Relaxed surfaces of Ca5Al6V4O24 (I4122)

Miller indices refer to the conventional cell with roughly a = 12.2 Å, c = 12.0 Å. A slab's termination, or an adsorbate's site, needn't be the most stable one. Unless it was free, the lattice is the bulk crystal's, which may come from another functional.

A (101) slab (24 Al, 20 Ca, 96 O and 16 V atoms), relaxed in r2SCAN with the first 98 atoms held:
156
Lattice="10.4945 0 0 -3.4008 9.9282 0 0 0 33.9777" pbc="T T F"
O 8.169 4.668 11.742
O 3.187 0.967 11.867
O 8.969 1.783 11.867
O 3.339 5.553 11.914
V 1.528 0.804 12.366
Ca 3.325 3.32 12.366
Al 5.059 5.746 12.366
Ca 6.81 8.197 12.366
O 5.434 4.056 12.817
O 1.144 2.427 12.864
O 0.043 8.161 12.864
O 3.032 8.339 12.989
Ca 5.026 0.158 13.392
Al 8.544 5.143 13.426
Ca 1.554 6.388 13.433
V 8.562 1.381 13.508
O -0.23 4.656 13.491
O 6.898 1.877 13.571
O 5.312 6.946 13.648
O -2.056 9.56 13.568
O -2.204 6.858 13.803
O 5.305 9.648 13.803
O 4.293 2.213 14.414
Al 5.959 3.39 14.441
Al 4.201 8.185 14.39
O 2.306 4.354 14.459
Al -1.092 8.129 14.489
O 9.52 2.254 14.597
Al 0.57 3.403 14.561
O 7.491 4.361 14.621
O 3.066 6.804 15.247
O 0.038 9.689 15.16
O 0.077 7.002 15.337
O 1.643 2.009 15.417
O 4.933 4.671 15.447
O 3.071 9.558 15.389
Ca 6.793 6.394 15.533
V 3.229 1.442 15.554
V 3.315 5.13 15.642
O -2.196 8.37 16.047
O 6.33 2.384 16.076
O 5.165 8.123 16.091
O 0.149 4.148 16.169
V 6.682 0.828 16.634
Ca 8.493 3.363 16.634
Al -0.25 5.814 16.634
Ca 1.484 8.241 16.634
O 8.539 5.651 17.099
O 8.268 0.999 17.192
O 3.581 1.757 17.177
O 2.799 4.801 17.221
V -2.052 8.965 17.626
Ca 1.417 2.737 17.735
V 4.981 7.688 17.714
O 0.39 0.419 17.821
O 5.617 0.241 17.878
O 6.032 6.371 17.851
O 0.768 6.509 17.931
O -0.388 9.272 18.02
O 3.323 7.342 18.108
O -0.733 2.738 18.647
O 7.112 3.976 18.671
Al 7.698 5.808 18.707
Al 9.34 0.975 18.827
Al 2.212 5.767 18.779
O -2.459 7.759 18.809
Al 3.951 0.865 18.878
O 5.365 8.945 18.854
O 4.977 2.383 19.465
O 1.371 4.304 19.465
O 2.42 1.515 19.62
O 7.604 1.372 19.697
O 3.879 5.319 19.7
V 6.596 2.786 19.76
Al -0.334 3.988 19.842
O -1.352 5.457 19.777
Ca -0.292 7.707 19.835
Ca 3.184 8.972 19.876
O 1.076 9.737 20.279
O 6.588 6.035 20.404
O 1.875 6.851 20.404
O 10.141 0.694 20.451
Al 1.366 0.887 20.902
Ca 3.117 3.337 20.902
V 4.929 5.873 20.902
Ca 6.726 8.388 20.902
O 6.844 3.301 21.401
O 4.545 7.495 21.401
O -1.66 9.125 21.354
O -0.661 3.479 21.526
Ca 8.427 5.227 21.929
Al 4.851 0.283 21.963
Ca 8.356 1.528 21.97
V 1.468 6.449 22.045
O 3.171 9.724 22.028
O 4.745 4.7 22.105
O -0.196 6.945 22.108
O 1.62 2.087 22.185
O 5.105 3.336 7.534
O 1.501 3.107 7.584
V 5.096 3.949 8.989
V 1.524 2.573 9.064
O 3.913 5.163 9.139
O 2.715 1.333 9.25
O 6.789 4.433 9.504
O -0.199 2.082 9.594
O 2.86 7.557 10.13
O 4.733 2.636 10.216
O 1.841 3.937 10.208
O 0.231 8.891 10.188
Al 4.134 0.831 10.272
Al 2.694 5.851 10.282
Al 9.544 0.759 10.483
Al 7.44 5.72 10.539
O -1.852 7.107 10.695
O 5.018 9.422 10.737
O 0.745 6.217 11.021
O 0.576 0.1 11.147
O 5.714 0.401 11.093
Al 3.363 8.834 11.133
O 6.057 6.479 11.174
V -0.236 7.626 11.155
Ca 6.733 2.731 11.292
Ca -0.178 3.9 11.281
O 4.606 2.043 22.437
O 1.681 4.765 22.353
Al 0.465 3.371 22.84
Al 5.854 3.319 22.921
O 7.655 7.25 22.944
Al -1.185 8.359 23.001
O 2.399 7.354 23.102
O 0.375 9.394 23.081
O 5.692 9.512 23.1
Al 3.99 8.485 23.171
O 6.726 4.746 23.817
O -0.412 2.04 23.901
O 6.883 2.186 23.864
O 4.95 7.093 23.92
O -2.048 9.752 23.944
O -0.387 4.573 23.965
Ca 3.082 1.378 24.074
V 10.253 0.319 24.2
V 6.527 6.524 24.158
O -0.761 7.424 24.601
O 3.464 9.224 24.766
Ca 1.277 8.453 25.008
Al 6.366 1.024 25.123
V -0.307 5.845 25.244
O 4.679 0.819 25.423
Ca 8.372 3.267 25.367
O 6.875 6.915 25.678
O 10.017 0.059 25.803
O 1.209 6.192 25.824
O 7.507 1.39 26.395
O -1.294 5.155 26.393
Ca 4.771 9.272 26.586

A (100) slab (24 Al, 20 Ca, 96 O and 16 V atoms), relaxed in r2SCAN with the first 50 atoms held:
156
Lattice="11.9482 0 0 0 12.202 0 0 0 27.222" pbc="T T F"
O 5.053 2.639 11.809
O 9.882 3.462 11.809
O 3.959 8.741 11.806
O 10.977 9.562 11.806
Ca 7.468 3.05 12.038
Al 1.494 3.05 12.095
Ca 1.494 9.151 12.144
V 7.468 9.151 12.068
O 7.047 0.567 12.343
O 7.888 5.534 12.343
O 1.988 6.665 12.394
O 0.999 11.638 12.394
O 10.875 1.268 13.044
O 4.06 4.833 13.044
O 9.96 7.318 13.047
O 4.975 10.984 13.047
O 6.236 8.691 13.129
O 8.699 9.612 13.129
O 2.717 2.447 13.252
O 0.27 3.654 13.252
Al 4.447 3.001 13.489
Al 10.488 3.1 13.489
Ca 2.987 0 13.611
V 6.08 0 13.611
V 11.843 0 13.611
Ca 0 6.101 13.611
V 3.092 6.101 13.611
V 8.856 6.101 13.611
Al 10.488 9.102 13.733
Al 4.447 9.201 13.733
O 0.27 8.548 13.97
O 2.717 9.755 13.97
O 8.699 2.59 14.093
O 6.236 3.511 14.093
O 4.975 1.217 14.175
O 9.96 4.884 14.175
O 4.06 7.369 14.178
O 10.875 10.934 14.178
O 0.999 0.564 14.828
O 1.988 5.537 14.828
O 7.888 6.668 14.879
O 7.047 11.635 14.879
Ca 1.494 3.05 15.078
Al 1.494 9.151 15.127
V 7.468 3.05 15.154
Ca 7.468 9.151 15.184
O 10.977 2.64 15.416
O 3.959 3.461 15.416
O 9.882 8.74 15.413
O 5.053 9.563 15.413
O 11.375 5.194 6.881
O 0.918 7.874 7.057
O 0.319 2.518 7.309
O 6.596 7.825 7.341
O 3.574 7.895 7.486
O 6.568 2.691 7.732
Al 11.036 3.591 7.738
V 11.746 6.63 7.669
Ca 5.829 0.572 7.848
O 9.387 3.169 7.941
V 5.173 7.289 7.953
O 5.048 5.498 8.085
O 10.414 7.345 8.253
Al 5.584 3.884 8.491
V 2.082 7.833 8.462
O 7.446 11.518 8.655
Ca 1.745 2.705 8.794
Al 7.962 2.978 8.8
Ca 7.71 9.392 8.764
O 2.244 0.328 8.948
O 3.725 0.314 8.933
O 1.018 6.315 8.999
O 4.258 2.969 9.272
O 5.204 8.627 9.36
O 9.946 9.719 9.361
O 11.435 3.845 9.488
O 1.786 9.006 9.587
O 6.918 4.325 9.759
O 11.901 11.706 10.044
O 5.794 0.52 10.123
O 8.173 1.812 10.097
O 9.209 5.699 10.115
O 3.119 6.713 10.058
Al 7.539 0.101 10.312
Ca 10.55 1.715 10.294
Al 4.424 1.526 10.479
Ca 10.241 7.658 10.546
V 10.562 10.725 10.53
Ca 4.622 10.834 10.515
Al 7.555 5.935 10.616
V 4.554 7.606 10.65
Al 1.558 0.259 10.662
Al 10.521 4.698 10.682
Al 1.445 5.86 10.725
Ca 4.328 4.588 10.821
O 0.917 1.862 10.949
O 5.766 6.419 10.921
O 7.903 7.902 10.862
O 9.32 11.823 10.897
O 2.1 4.267 10.967
O 6.972 10.411 11.042
O 3.243 0.361 11.349
O 11.694 5.952 11.274
O 11.692 6.462 15.873
O 3.241 12.053 15.948
O 7.963 4.31 16.18
O 9.169 0.318 16.301
O 5.615 5.722 16.325
O 2.07 7.963 16.273
O 0.887 10.368 16.255
O 7.033 1.801 16.36
Ca 10.607 10.689 16.401
Al 4.414 10.799 16.54
Al 1.543 11.961 16.497
V 10.381 1.505 16.572
Al 1.429 6.36 16.56
Al 7.381 12.036 16.606
Ca 4.695 1.557 16.676
V 4.373 4.624 16.692
Ca 10.314 4.733 16.707
Al 10.511 7.627 16.743
Al 7.397 6.202 16.91
Ca 4.385 7.816 16.928
O 9.141 6.621 17.099
O 6.762 7.913 17.125
O 5.726 11.8 17.107
O 11.816 0.612 17.164
O 3.034 5.605 17.178
O 8.018 10.426 17.463
O 1.201 2.905 17.635
O 3.501 9.946 17.734
O 9.731 2.526 17.862
O 4.989 3.618 17.861
O 10.677 9.07 17.95
O 1.969 0.214 18.223
O 0.743 6.429 18.274
O 11.211 6.415 18.289
Ca 1.242 8.806 18.428
Al 6.973 9.079 18.422
Ca 7.226 3.291 18.458
O 7.49 5.417 18.567
Al 9.352 9.985 18.731
V 0.905 1.732 18.76
O 4.522 1.244 18.969
O 9.887 11.599 19.137
V 9.762 1.188 19.269
O 5.548 9.27 19.281
Ca 9.106 6.673 19.374
O 8.367 8.792 19.49
Al 3.899 9.692 19.484
V 3.189 0.529 19.553
O 11.361 1.794 19.736
O 8.339 1.724 19.881
O 2.668 8.619 19.913
O 2.069 1.773 20.164
O 3.56 11.295 20.341

A (001) slab (24 Al, 20 Ca, 96 O and 16 V atoms), relaxed in r2SCAN with the first 75 atoms held:
156
Lattice="12.202 0 0 0 12.202 0 0 0 29.115" pbc="T T F"
O 8.548 0.359 11.84
O 2.59 5.619 11.832
O 9.612 6.583 11.832
O 3.654 11.843 11.84
O 10.4 2.639 12.491
O 4.296 3.461 12.542
O 7.906 8.741 12.542
O 1.802 9.563 12.491
O 0.564 1.217 12.569
O 6.668 4.833 12.644
O 5.534 7.369 12.644
O 11.638 10.984 12.569
Al 6.223 3.001 13.03
Al 5.979 9.201 13.03
Ca 3.05 1.467 13.064
Al 9.151 1.516 13.064
Al 12.08 3.001 13.098
Ca 9.151 4.528 13.064
V 3.05 4.558 13.064
V 9.151 7.644 13.064
Ca 3.05 7.674 13.064
Al 0.122 9.201 13.098
Al 3.05 10.686 13.064
Ca 9.151 10.735 13.064
O 11.635 4.833 13.484
O 0.567 7.369 13.484
O 5.537 1.217 13.558
O 7.903 2.639 13.636
O 1.805 3.461 13.586
O 10.397 8.741 13.586
O 4.299 9.563 13.636
O 6.665 10.984 13.558
O 9.755 0.359 14.288
O 3.511 5.619 14.296
O 8.691 6.583 14.296
O 2.447 11.843 14.288
V 0 6.101 14.452
Ca 0 0 14.557
V 6.101 0 14.663
O 11.843 2.447 14.827
O 5.619 3.511 14.819
O 6.583 8.691 14.819
O 0.359 9.755 14.827
O 3.461 1.805 15.529
O 9.563 4.299 15.479
O 2.639 7.903 15.479
O 8.741 10.397 15.529
O 7.369 0.567 15.631
O 1.217 5.537 15.557
O 10.984 6.665 15.557
O 4.833 11.635 15.631
Al 9.201 0.122 16.017
Al 3.001 12.08 16.017
Ca 1.467 3.05 16.051
V 4.558 3.05 16.051
Ca 7.674 3.05 16.051
Al 10.686 3.05 16.051
Al 9.201 5.979 16.085
Al 3.001 6.223 16.085
Al 1.516 9.151 16.051
Ca 4.528 9.151 16.051
V 7.644 9.151 16.051
Ca 10.735 9.151 16.051
O 1.217 0.564 16.546
O 7.369 5.534 16.471
O 4.833 6.668 16.471
O 10.984 11.638 16.546
O 9.563 1.802 16.623
O 3.461 4.296 16.573
O 8.741 7.906 16.573
O 2.639 10.4 16.623
O 5.619 2.59 17.283
O 11.843 3.654 17.275
O 0.359 8.548 17.275
O 6.583 9.612 17.283
O 6.404 1.316 7.471
O 5.798 10.886 7.471
V 6.101 0 8.359
Ca 6.101 6.101 8.507
O 0.494 2.815 8.742
O 11.708 9.387 8.742
O 6.599 4.004 8.866
O 5.603 8.198 8.866
O 2.641 4.572 9.378
O 9.561 7.63 9.378
O 4.76 0.513 9.541
O 8.839 1.865 9.548
O 3.363 10.337 9.548
O 7.442 11.689 9.541
Ca 4.828 2.899 9.695
Ca 7.374 9.302 9.695
V 1.576 3.19 9.903
Al 7.713 3.175 9.911
Al 4.489 9.027 9.911
V 10.626 9.012 9.903
Ca 10.742 2.872 10.092
Ca 1.46 9.33 10.092
Al 8.999 0.199 10.154
O 2.631 1.84 10.245
O 9.571 10.362 10.245
Al 3.203 12.003 10.154
O 9.03 4.465 10.262
Al 3.221 5.995 10.257
Al 8.981 6.207 10.257
O 3.172 7.737 10.262
O 10.913 0.498 10.453
O 4.913 5.551 10.469
O 7.289 6.651 10.469
O 1.289 11.704 10.453
O 6.541 2.543 11.213
O 0.537 3.491 11.243
O 11.665 8.711 11.243
O 5.661 9.659 11.213
V 0 0 11.454
Ca 6.101 0 11.502
V 6.101 6.101 11.676
V 6.101 6.101 17.478
V 0 0 17.669
Ca 0 6.101 17.678
O 3.478 0.548 17.838
O 9.723 5.652 17.843
O 2.479 6.55 17.843
O 8.724 11.654 17.838
O 5.464 4.922 18.52
O 6.738 7.28 18.52
O 11.695 1.27 18.657
O 7.74 3.165 18.702
O 4.462 9.037 18.702
O 0.507 10.932 18.657
O 1.799 2.644 18.868
Al 6.002 3.303 18.885
Al 6.2 8.899 18.885
O 10.403 9.558 18.868
Al 12.017 3.185 18.961
Al 0.185 9.017 18.961
Ca 9.282 1.439 19.053
Al 9.056 4.46 19.097
Al 3.146 7.742 19.097
Ca 2.92 10.763 19.053
V 3.18 1.613 19.18
V 9.022 10.588 19.18
O 10.337 3.308 19.514
O 1.865 8.894 19.514
O 0.437 4.755 19.615
O 11.765 7.447 19.615
O 4.568 2.64 19.705
O 7.634 9.562 19.705
Ca 2.884 4.929 19.896
Ca 9.318 7.273 19.896
O 8.3 5.487 20.214
O 3.902 6.715 20.214
O 2.823 0.535 20.348
O 9.379 11.667 20.348
V 0 6.101 20.786
O 10.831 5.983 21.653
O 1.371 6.219 21.653

A (110) slab (24 Al, 20 Ca, 96 O and 16 V atoms), relaxed in r2SCAN with the first 97 atoms held:
156
Lattice="10.4945 0 0 -3.6928 9.8233 0 0 0 34.1645" pbc="T T F"
O 6.736 0.089 11.822
O 0.065 9.734 11.822
O 1.244 4.077 11.919
O 5.557 5.746 11.919
Ca 0 0 12.414
V 1.76 2.543 12.414
V 5.041 7.281 12.414
O 3.379 2.599 12.91
O 3.423 7.224 12.91
O 9.089 3.486 13.007
O -2.287 6.337 13.007
Al 6.99 0.61 13.5
Ca 6.939 4.278 13.459
Ca -0.137 5.545 13.459
Al -0.188 9.213 13.5
O 5.936 2.036 13.588
O 0.865 7.788 13.588
O 0.752 1.898 13.674
O 6.05 7.926 13.674
O 8.71 0.907 13.891
O -1.908 8.916 13.891
Al 9.51 2.457 14.45
Al -2.708 7.366 14.45
Al 4.405 2.359 14.52
Al 2.397 7.464 14.52
O 4.775 4.278 14.586
O 2.026 5.545 14.586
O 3.88 0.619 14.745
O 2.922 9.205 14.745
O 0.088 3.891 15.238
O 6.713 5.933 15.238
O 7.966 3.056 15.431
O -1.164 6.767 15.431
Ca 1.771 0.59 15.608
O 2.739 2.919 15.557
O 4.063 6.905 15.557
Ca 5.031 9.233 15.608
V 1.674 4.291 15.663
V 5.127 5.533 15.663
O -0.41 1.466 16.138
O 7.212 8.358 16.138
O 5.343 2.351 16.266
O 1.458 7.472 16.266
Ca 5.247 0 16.729
V 7.008 2.543 16.729
V -0.206 7.281 16.729
O 7.414 0.917 17.191
O -0.613 8.906 17.191
O 1.885 4.78 17.319
O 4.917 5.044 17.319
V -0.026 1.835 17.794
Ca 3.471 3.046 17.849
Ca 3.33 6.777 17.849
V 6.828 7.989 17.794
O 1.633 1.321 17.9
O 5.169 8.502 17.9
O 7.151 3.62 18.026
O -0.35 6.203 18.026
O -0.21 3.46 18.219
O 7.012 6.363 18.219
O 4.187 1.062 18.712
O 2.615 8.761 18.712
Al 7.752 0.041 18.937
O 9.418 1.064 18.871
O -2.616 8.76 18.871
Al -0.95 9.782 18.937
Al 6.047 4.855 19.007
Al 0.754 4.968 19.007
O 4.878 3.561 19.566
O 1.924 6.263 19.566
O 1.889 3.54 19.783
O 4.913 6.283 19.783
O 6.91 1.361 19.869
O -0.109 8.462 19.869
Al 5.205 1.846 19.957
Ca 8.657 3.089 19.998
Ca -1.855 6.734 19.998
Al 1.596 7.978 19.957
O 2.156 0.834 20.547
O 7.159 4.823 20.45
O -0.357 5.001 20.45
O 4.645 8.989 20.547
V 1.64 2.369 21.043
Ca 3.401 4.912 21.043
V 5.161 7.454 21.043
O 0.022 2.312 21.538
O 6.779 7.511 21.538
O 4.807 1.425 21.635
O 1.995 8.398 21.635
Ca 6.956 0.633 22.087
Al 6.906 4.301 22.128
Al -0.104 5.522 22.128
Ca -0.155 9.19 22.087
O 7.959 2.876 22.216
O -1.157 6.947 22.216
O 2.649 3.014 22.302
O 4.152 6.809 22.302
O 3.727 3.053 7.388
O 3.075 6.77 7.388
V 3.402 2.943 8.936
V 3.399 6.88 8.936
Ca 0.148 2.101 9.226
Ca 6.654 7.722 9.226
O 1.801 3.637 9.252
O 5.001 6.187 9.252
O 3.332 1.187 9.404
O 3.469 8.637 9.404
O 4.688 3.658 9.914
O 2.114 6.165 9.914
O -0.69 3.86 10.117
O 7.492 5.963 10.117
Al 0.784 4.907 10.364
Al 6.018 4.917 10.364
Al 2.562 0.116 10.592
O 8.872 1.382 10.58
O -2.071 8.441 10.58
Al 4.239 9.708 10.592
O 1.343 1.322 11.114
O 6.959 3.527 11.144
O -0.157 6.296 11.144
O 5.459 8.501 11.114
Al 8.676 3.112 11.264
Al -1.874 6.712 11.264
Ca 5.174 1.919 11.433
Ca 1.627 7.904 11.433
O 5.145 4.043 22.629
O 1.657 5.78 22.629
Al 4.471 2.403 23.062
Al 2.331 7.42 23.062
O 8.882 0.566 23.316
Al 9.396 2.427 23.313
O -0.512 4.246 23.295
O 7.314 5.577 23.295
Al -2.595 7.396 23.313
O -2.081 9.257 23.316
O 5.887 1.777 24.02
O 0.915 8.047 24.02
O 3.272 1.649 24.207
O 0.499 1.986 24.219
O 6.302 7.837 24.219
O 3.53 8.175 24.207
Ca 1.467 4.031 24.271
Ca 5.335 5.792 24.271
V 1.744 0.76 24.463
V 5.057 9.063 24.463
O 8.452 2.683 24.918
O -1.65 7.141 24.918
Ca -1.846 4.912 25.136
V 6.76 2.515 25.37
V 0.042 7.309 25.37
O 6.311 4.176 25.578
O 0.49 5.647 25.578
O 1.677 0.226 25.96
O 5.125 9.597 25.96
O 6.579 1.72 26.761
O 0.223 8.104 26.761
